Relaxed crystal structures

HfW3 (Immm), relaxed in r2SCAN:
{"group": "Immm", "cell": {"a": 3.22, "b": 4.566, "c": 9.212}, "sites": [["Hf", "2a", 0, 0, 0], ["W", "2c", 0.5, 0.5, 0], ["W", "4j", 0.5, 0, 0.2603]]}

NbW3 (Immm), relaxed in r2SCAN:
{"group": "Immm", "cell": {"a": 3.194, "b": 4.52, "c": 9.054}, "sites": [["Nb", "2a", 0, 0, 0], ["W", "2c", 0.5, 0.5, 0], ["W", "4j", 0.5, 0, 0.2527]]}

W3Al (Fm-3m), relaxed in r2SCAN:
{"group": "Fm-3m", "cell": {"a": 6.287}, "sites": [["Al", "4a", 0, 0, 0], ["W", "4b", 0.5, 0.5, 0.5], ["W", "8c", 0.25, 0.25, 0.25]]}

TaW3 (P4/mmm), relaxed in PBEsol:
{"group": "P4/mmm", "cell": {"a": 3.179, "c": 6.37}, "sites": [["Ta", "1a", 0, 0, 0], ["W", "1b", 0, 0, 0.5], ["W", "2h", 0.5, 0.5, 0.2547]]}
